Relaxed structures: Cmcm ZrGe2(010) on Fm-3m SrS(100)

5 cells of ZrGe2(010) on 4 of SrS(100), with [201] along [011]; the film is strained by +1.3% and +0.0% in the plane and −0.4% along its normal. The learned potential PET-MAD placed the film on the substrate, for up to three pairs of terminations. DFT then relaxed up to 6 Å on each side of the interface, with the rest of the substrate held and the rest of the film rigid, and the same atoms of each slab alone.

The interface (40 Ge, 24 S, 24 Sr and 20 Zr atoms), relaxed in r2SCAN+rVV10:
108
Lattice="8.5205 0 0 0 8.5205 0 0 0 44.8" pbc="T T F"
S 0.004 0.003 7.078
S 4.264 0.003 7.078
Sr 2.134 2.133 7.124
Sr 6.394 2.133 7.124
S 0.004 4.264 7.078
S 4.264 4.264 7.078
Sr 2.134 6.393 7.124
Sr 6.394 6.393 7.124
Sr 0.005 0.004 10.066
Sr 4.265 0.004 10.066
S 2.133 2.134 10.081
S 6.393 2.134 10.081
Sr 0.005 4.264 10.066
Sr 4.265 4.264 10.066
S 2.133 6.395 10.081
S 6.393 6.395 10.081
S 0 0 13.088
S 4.26 0 13.088
Sr 2.13 2.13 13.088
Sr 6.39 2.13 13.088
S 0 4.26 13.088
S 4.26 4.26 13.088
Sr 2.13 6.39 13.088
Sr 6.39 6.39 13.088
Sr 0 0 16.1
Sr 4.26 0 16.1
S 2.13 2.13 16.1
S 6.39 2.13 16.1
Sr 0 4.26 16.1
Sr 4.26 4.26 16.1
S 2.13 6.39 16.1
S 6.39 6.39 16.1
Sr 2.124 6.387 18.984
S 4.268 0.009 19.113
S 8.502 0.011 19.112
Sr 6.383 2.127 19.127
S 4.266 4.243 19.113
S 8.498 4.245 19.112
Sr 2.123 2.127 19.156
Sr 6.384 6.387 19.154
S 2.118 6.385 21.734
Sr 0.065 0.054 22.123
Sr 4.17 4.195 22.123
Sr 8.443 4.328 22.115
Sr 4.313 8.44 22.117
S 6.376 2.123 22.163
S 2.115 2.126 22.426
S 6.379 6.385 22.429
Ge 2.112 6.379 24.2
Zr 6.372 2.119 24.878
Zr 2.858 0.452 25.141
Zr 1.365 3.785 25.138
Zr 4.713 5.61 25.19
Zr 8.03 7.149 25.186
Ge 0.315 1.229 25.405
Ge 3.908 3.008 25.406
Ge 7.293 4.601 25.418
Ge 5.451 8.157 25.42
Ge 2.921 4.761 27.161
Ge 1.3 7.996 27.161
Ge 4.685 1.288 27.283
Ge 8.057 2.949 27.282
Ge 6.372 6.379 27.373
Zr 7.238 0.421 28.05
Zr 2.111 2.119 28.074
Zr 5.504 3.816 28.05
Zr 0.379 5.507 28.076
Zr 3.843 7.251 28.076
Ge 2.961 0.413 30.216
Ge 0.408 1.268 30.214
Ge 6.37 2.117 30.216
Ge 3.816 2.972 30.214
Ge 1.257 3.821 30.216
Ge 7.224 4.676 30.214
Ge 4.665 5.526 30.216
Ge 2.112 6.38 30.214
Ge 8.074 7.23 30.216
Ge 5.52 8.084 30.214
Zr 4.666 1.268 32.397
Zr 8.074 2.972 32.397
Zr 2.962 4.676 32.397
Zr 6.37 6.38 32.397
Zr 1.258 8.084 32.397
Ge 7.222 0.414 33.117
Ge 2.11 2.118 33.117
Ge 5.518 3.822 33.117
Ge 0.406 5.526 33.117
Ge 3.814 7.23 33.117
Ge 2.961 0.411 34.971
Ge 6.369 2.115 34.971
Ge 1.257 3.82 34.971
Ge 4.665 5.524 34.971
Ge 8.073 7.228 34.971
Zr 0.406 1.263 35.437
Zr 3.814 2.968 35.437
Zr 7.222 4.672 35.437
Zr 2.11 6.376 35.437
Zr 5.518 8.08 35.437
Ge 7.222 0.414 37.729
Ge 4.667 1.271 37.733
Ge 2.11 2.118 37.729
Ge 8.075 2.975 37.733
Ge 5.518 3.822 37.729
Ge 2.963 4.679 37.733
Ge 0.406 5.526 37.729
Ge 6.371 6.384 37.733
Ge 3.814 7.23 37.729
Ge 1.259 8.088 37.733

The strained slab of Cmcm ZrGe2(010) alone (40 Ge and 20 Zr atoms), relaxed in r2SCAN+rVV10:
60
Lattice="8.5205 0 0 0 8.5205 0 0 0 25.6" pbc="T T F"
Zr 2.959 0.41 6.539
Ge 0.403 1.262 6.481
Zr 6.367 2.114 6.54
Ge 3.811 2.966 6.481
Zr 1.254 3.818 6.54
Ge 7.219 4.67 6.481
Zr 4.663 5.522 6.539
Ge 2.107 6.374 6.481
Zr 8.071 7.226 6.54
Ge 5.515 8.078 6.481
Ge 4.661 1.265 8.618
Ge 8.069 2.969 8.618
Ge 2.957 4.673 8.618
Ge 6.365 6.377 8.618
Ge 1.253 8.081 8.618
Zr 7.217 0.412 9.424
Zr 2.105 2.116 9.424
Zr 5.513 3.821 9.424
Zr 0.401 5.525 9.424
Zr 3.809 7.229 9.424
Ge 2.955 0.411 11.578
Ge 0.401 1.265 11.576
Ge 6.363 2.115 11.578
Ge 3.809 2.97 11.576
Ge 1.25 3.819 11.578
Ge 7.217 4.674 11.576
Ge 4.659 5.523 11.578
Ge 2.105 6.378 11.576
Ge 8.067 7.227 11.578
Ge 5.513 8.082 11.576
Zr 4.66 1.266 13.759
Zr 8.068 2.97 13.759
Zr 2.955 4.674 13.759
Zr 6.364 6.378 13.759
Zr 1.251 8.082 13.759
Ge 7.215 0.412 14.478
Ge 2.103 2.116 14.478
Ge 5.511 3.82 14.478
Ge 0.399 5.524 14.478
Ge 3.807 7.228 14.478
Ge 2.954 0.409 16.333
Ge 6.362 2.113 16.333
Ge 1.25 3.817 16.333
Ge 4.658 5.521 16.333
Ge 8.066 7.226 16.333
Zr 0.399 1.261 16.799
Zr 3.807 2.965 16.799
Zr 7.216 4.67 16.799
Zr 2.103 6.374 16.799
Zr 5.511 8.078 16.799
Ge 7.216 0.412 19.09
Ge 4.66 1.269 19.095
Ge 2.103 2.116 19.09
Ge 8.069 2.973 19.095
Ge 5.511 3.82 19.09
Ge 2.956 4.677 19.095
Ge 0.399 5.524 19.09
Ge 6.364 6.381 19.095
Ge 3.807 7.228 19.09
Ge 1.252 8.085 19.095

The interface (40 Ge, 24 S, 24 Sr and 20 Zr atoms), relaxed in r2SCAN+rVV10:
108
Lattice="8.5205 0 0 0 8.5205 0 0 0 44.8" pbc="T T F"
S 0.004 0.003 6.938
S 4.264 0.003 6.938
S 0.004 4.264 6.938
S 4.264 4.264 6.938
Sr 2.134 2.133 6.984
Sr 6.394 2.133 6.984
Sr 2.134 6.393 6.984
Sr 6.394 6.393 6.984
Sr 0.005 0.004 9.926
Sr 4.265 0.004 9.926
S 2.133 2.134 9.941
S 6.393 2.134 9.941
Sr 0.005 4.264 9.926
Sr 4.265 4.264 9.926
S 2.133 6.395 9.941
S 6.393 6.395 9.941
S 0 0 12.948
S 4.26 0 12.948
Sr 2.13 2.13 12.948
Sr 6.39 2.13 12.948
S 0 4.26 12.948
S 4.26 4.26 12.948
Sr 2.13 6.39 12.948
Sr 6.39 6.39 12.948
Sr 0 0 15.96
Sr 4.26 0 15.96
S 2.13 2.13 15.96
S 6.39 2.13 15.96
Sr 0 4.26 15.96
Sr 4.26 4.26 15.96
S 2.13 6.39 15.96
S 6.39 6.39 15.96
Sr 2.146 2.121 18.959
Sr 6.384 2.102 18.956
S 8.509 4.228 18.963
S 4.288 4.261 18.96
Sr 2.127 6.367 18.965
Sr 6.416 6.384 18.96
S 0.009 8.517 18.97
S 4.268 8.487 18.959
S 2.199 2.129 21.927
Sr 4.25 4.23 21.948
S 2.096 6.322 21.949
Sr 4.198 8.484 21.94
S 6.337 2.056 21.971
Sr 0.03 4.236 21.951
S 6.473 6.401 21.998
Sr 0.074 8.512 21.975
Ge 5.755 1.52 24.433
Ge 7.31 6.574 24.454
Ge 0.549 3.141 24.941
Ge 2.262 8.291 24.893
Ge 3.998 4.908 24.994
Zr 3.11 2.335 25.325
Zr 1.431 5.734 25.31
Zr 6.527 4.029 25.43
Zr 4.841 7.44 25.433
Zr 8.224 0.609 25.464
Ge 3.977 0.628 27.548
Ge 2.268 4.023 27.549
Ge 1.425 1.469 27.578
Ge 7.375 2.321 27.58
Ge 4.827 3.154 27.564
Ge 8.242 4.894 27.552
Ge 5.692 5.734 27.579
Ge 3.123 6.585 27.573
Ge 0.572 7.42 27.557
Ge 6.528 8.284 27.578
Zr 5.68 1.47 29.742
Zr 0.568 3.174 29.742
Zr 3.976 4.878 29.742
Zr 7.384 6.582 29.742
Zr 2.272 8.286 29.742
Ge 8.236 0.616 30.461
Ge 3.124 2.32 30.461
Ge 6.532 4.024 30.461
Ge 1.42 5.728 30.461
Ge 4.828 7.432 30.461
Ge 3.979 0.618 32.198
Ge 7.387 2.322 32.198
Ge 2.275 4.026 32.198
Ge 5.683 5.73 32.198
Ge 0.57 7.434 32.198
Zr 1.422 1.47 32.918
Zr 4.831 3.174 32.918
Zr 8.239 4.878 32.918
Zr 3.127 6.582 32.918
Zr 6.535 8.287 32.918
Ge 8.24 0.622 35.12
Ge 5.682 1.468 35.119
Ge 3.128 2.326 35.12
Ge 0.569 3.173 35.119
Ge 6.536 4.03 35.12
Ge 3.978 4.877 35.119
Ge 1.423 5.734 35.12
Ge 7.386 6.581 35.119
Ge 4.832 7.438 35.12
Ge 2.273 8.285 35.119
Zr 3.973 0.62 37.272
Zr 7.382 2.324 37.272
Zr 2.269 4.028 37.272
Zr 5.678 5.732 37.272
Zr 0.565 7.436 37.272
Ge 1.422 1.472 37.9
Ge 4.83 3.176 37.9
Ge 8.238 4.88 37.9
Ge 3.126 6.584 37.9
Ge 6.534 8.289 37.9

The strained slab of Cmcm ZrGe2(010) alone (40 Ge and 20 Zr atoms), relaxed in r2SCAN+rVV10:
60
Lattice="8.5205 0 0 0 8.5205 0 0 0 26.88" pbc="T T F"
Ge 5.693 1.442 7.057
Ge 0.58 3.147 7.064
Ge 3.987 4.852 7.057
Ge 7.396 6.555 7.064
Ge 2.284 8.26 7.064
Zr 8.245 0.59 7.63
Zr 3.135 2.294 7.63
Zr 6.545 4 7.63
Zr 1.435 5.705 7.63
Zr 4.84 7.408 7.63
Ge 3.989 0.592 9.794
Ge 1.434 1.444 9.803
Ge 7.398 2.295 9.796
Ge 4.841 3.147 9.803
Ge 2.284 4 9.796
Ge 8.248 4.851 9.803
Ge 5.693 5.703 9.794
Ge 3.136 6.556 9.803
Ge 0.581 7.408 9.794
Ge 6.546 8.259 9.803
Zr 5.692 1.444 11.972
Zr 0.58 3.148 11.972
Zr 3.988 4.852 11.972
Zr 7.397 6.556 11.972
Zr 2.284 8.26 11.972
Ge 8.248 0.59 12.691
Ge 3.136 2.294 12.691
Ge 6.544 3.998 12.691
Ge 1.432 5.702 12.691
Ge 4.84 7.406 12.691
Ge 3.991 0.592 14.427
Ge 7.399 2.296 14.427
Ge 2.287 4 14.427
Ge 5.695 5.704 14.427
Ge 0.583 7.408 14.427
Zr 1.435 1.444 15.147
Zr 4.843 3.148 15.147
Zr 8.251 4.852 15.147
Zr 3.139 6.556 15.147
Zr 6.547 8.26 15.147
Ge 8.252 0.595 17.349
Ge 5.694 1.442 17.349
Ge 3.14 2.3 17.349
Ge 0.582 3.146 17.349
Ge 6.548 4.004 17.349
Ge 3.99 4.85 17.349
Ge 1.436 5.708 17.349
Ge 7.398 6.554 17.349
Ge 4.844 7.412 17.349
Ge 2.286 8.258 17.349
Zr 3.986 0.593 19.501
Zr 7.394 2.297 19.501
Zr 2.282 4.001 19.501
Zr 5.69 5.705 19.501
Zr 0.578 7.409 19.501
Ge 1.434 1.446 20.129
Ge 4.842 3.15 20.129
Ge 8.251 4.854 20.129
Ge 3.138 6.558 20.129
Ge 6.546 8.262 20.129

The interface (40 Ge, 24 S, 24 Sr and 20 Zr atoms), relaxed in r2SCAN+rVV10:
108
Lattice="8.5205 0 0 0 8.5205 0 0 0 44.8" pbc="T T F"
S 0.004 0.003 7.04
S 4.264 0.003 7.04
S 0.004 4.264 7.04
S 4.264 4.264 7.04
Sr 2.134 2.133 7.086
Sr 6.394 2.133 7.086
Sr 2.134 6.393 7.086
Sr 6.394 6.393 7.086
Sr 0.005 0.004 10.028
Sr 4.265 0.004 10.028
S 2.133 2.134 10.043
S 6.393 2.134 10.043
Sr 0.005 4.264 10.028
Sr 4.265 4.264 10.028
S 2.133 6.395 10.043
S 6.393 6.395 10.043
S 0 0 13.05
S 4.26 0 13.05
Sr 2.13 2.13 13.05
Sr 6.39 2.13 13.05
S 0 4.26 13.05
S 4.26 4.26 13.05
Sr 2.13 6.39 13.05
Sr 6.39 6.39 13.05
Sr 0 0 16.063
Sr 4.26 0 16.063
S 2.13 2.13 16.063
S 6.39 2.13 16.063
Sr 0 4.26 16.063
Sr 4.26 4.26 16.063
S 2.13 6.39 16.063
S 6.39 6.39 16.063
Sr 6.387 2.129 19.03
Sr 2.127 6.389 19.022
S 4.258 0.002 19.082
S 8.517 0.003 19.081
Sr 2.127 2.13 19.066
S 4.258 4.256 19.081
S 8.516 4.256 19.081
Sr 6.388 6.39 19.058
S 6.386 6.39 21.929
S 2.124 2.131 21.953
S 2.125 6.388 22.033
S 6.383 2.127 22.094
Sr 4.252 4.263 22.119
Sr 8.517 4.266 22.123
Sr 0 8.515 22.121
Sr 4.251 8.512 22.124
Ge 2.109 6.386 24.526
Ge 6.373 2.118 24.556
Ge 2.914 0.356 25.336
Ge 0.368 1.322 25.328
Ge 3.85 2.924 25.332
Ge 1.296 3.909 25.346
Ge 7.151 4.689 25.362
Ge 4.604 5.587 25.359
Ge 8.133 7.18 25.369
Ge 5.588 8.082 25.36
Zr 2.101 2.124 27.494
Zr 7.246 0.352 27.59
Zr 5.48 3.9 27.588
Zr 0.338 5.49 27.606
Zr 3.866 7.28 27.595
Ge 4.7 1.324 28.07
Ge 8.025 2.926 28.073
Ge 2.92 4.713 28.112
Ge 1.285 8.057 28.108
Ge 6.362 6.386 28.181
Ge 0.399 1.273 29.932
Ge 3.807 2.977 29.932
Ge 7.215 4.681 29.932
Ge 2.103 6.385 29.932
Ge 5.511 8.089 29.932
Zr 2.955 0.421 30.652
Zr 6.363 2.125 30.652
Zr 1.251 3.829 30.652
Zr 4.659 5.533 30.652
Zr 8.067 7.237 30.652
Ge 7.212 0.418 32.834
Ge 4.658 1.272 32.831
Ge 2.099 2.122 32.834
Ge 8.066 2.977 32.831
Ge 5.508 3.826 32.834
Ge 2.954 4.681 32.831
Ge 0.395 5.53 32.834
Ge 6.362 6.385 32.831
Ge 3.804 7.234 32.834
Ge 1.25 8.089 32.831
Zr 0.396 1.274 34.985
Zr 3.804 2.978 34.985
Zr 7.212 4.682 34.985
Zr 2.1 6.386 34.985
Zr 5.508 8.09 34.985
Ge 2.953 0.421 35.778
Ge 6.361 2.125 35.778
Ge 1.249 3.829 35.778
Ge 4.657 5.533 35.778
Ge 8.065 7.237 35.778
Zr 4.658 1.271 37.81
Zr 8.066 2.975 37.81
Zr 2.954 4.679 37.81
Zr 6.362 6.383 37.81
Zr 1.25 8.087 37.81
Ge 7.215 0.418 37.902
Ge 2.103 2.123 37.902
Ge 5.511 3.827 37.902
Ge 0.399 5.531 37.902
Ge 3.807 7.235 37.902

The strained slab of Cmcm ZrGe2(010) alone (40 Ge and 20 Zr atoms), relaxed in r2SCAN+rVV10:
60
Lattice="8.5205 0 0 0 8.5205 0 0 0 25.6" pbc="T T F"
Ge 2.945 0.42 6.443
Ge 6.353 2.125 6.443
Ge 1.241 3.829 6.443
Ge 4.649 5.533 6.443
Ge 8.057 7.237 6.443
Ge 0.389 1.272 6.502
Ge 3.797 2.977 6.502
Ge 7.205 4.681 6.502
Ge 2.093 6.385 6.502
Ge 5.501 8.089 6.502
Zr 7.207 0.42 8.763
Zr 2.094 2.124 8.763
Zr 5.503 3.828 8.763
Zr 0.39 5.532 8.763
Zr 3.798 7.236 8.763
Ge 4.651 1.272 9.306
Ge 8.059 2.976 9.306
Ge 2.946 4.68 9.306
Ge 6.355 6.384 9.306
Ge 1.242 8.088 9.306
Ge 0.39 1.272 11.123
Ge 3.798 2.976 11.123
Ge 7.206 4.68 11.123
Ge 2.094 6.384 11.123
Ge 5.502 8.088 11.123
Zr 2.946 0.42 11.843
Zr 6.354 2.124 11.843
Zr 1.242 3.828 11.843
Zr 4.65 5.532 11.843
Zr 8.058 7.236 11.843
Ge 7.203 0.417 14.025
Ge 4.649 1.271 14.022
Ge 2.091 2.121 14.025
Ge 8.057 2.975 14.022
Ge 5.499 3.825 14.025
Ge 2.945 4.679 14.022
Ge 0.386 5.529 14.025
Ge 6.353 6.384 14.022
Ge 3.795 7.233 14.025
Ge 1.241 8.088 14.022
Zr 0.387 1.272 16.177
Zr 3.795 2.976 16.177
Zr 7.203 4.68 16.177
Zr 2.091 6.385 16.177
Zr 5.499 8.089 16.177
Ge 2.944 0.419 16.969
Ge 6.352 2.123 16.969
Ge 1.24 3.828 16.969
Ge 4.648 5.532 16.969
Ge 8.056 7.236 16.969
Zr 4.649 1.269 19.002
Zr 8.057 2.974 19.002
Zr 2.945 4.678 19.002
Zr 6.353 6.382 19.002
Zr 1.241 8.086 19.002
Ge 7.206 0.417 19.094
Ge 2.094 2.121 19.094
Ge 5.502 3.825 19.094
Ge 0.39 5.53 19.094
Ge 3.798 7.234 19.094
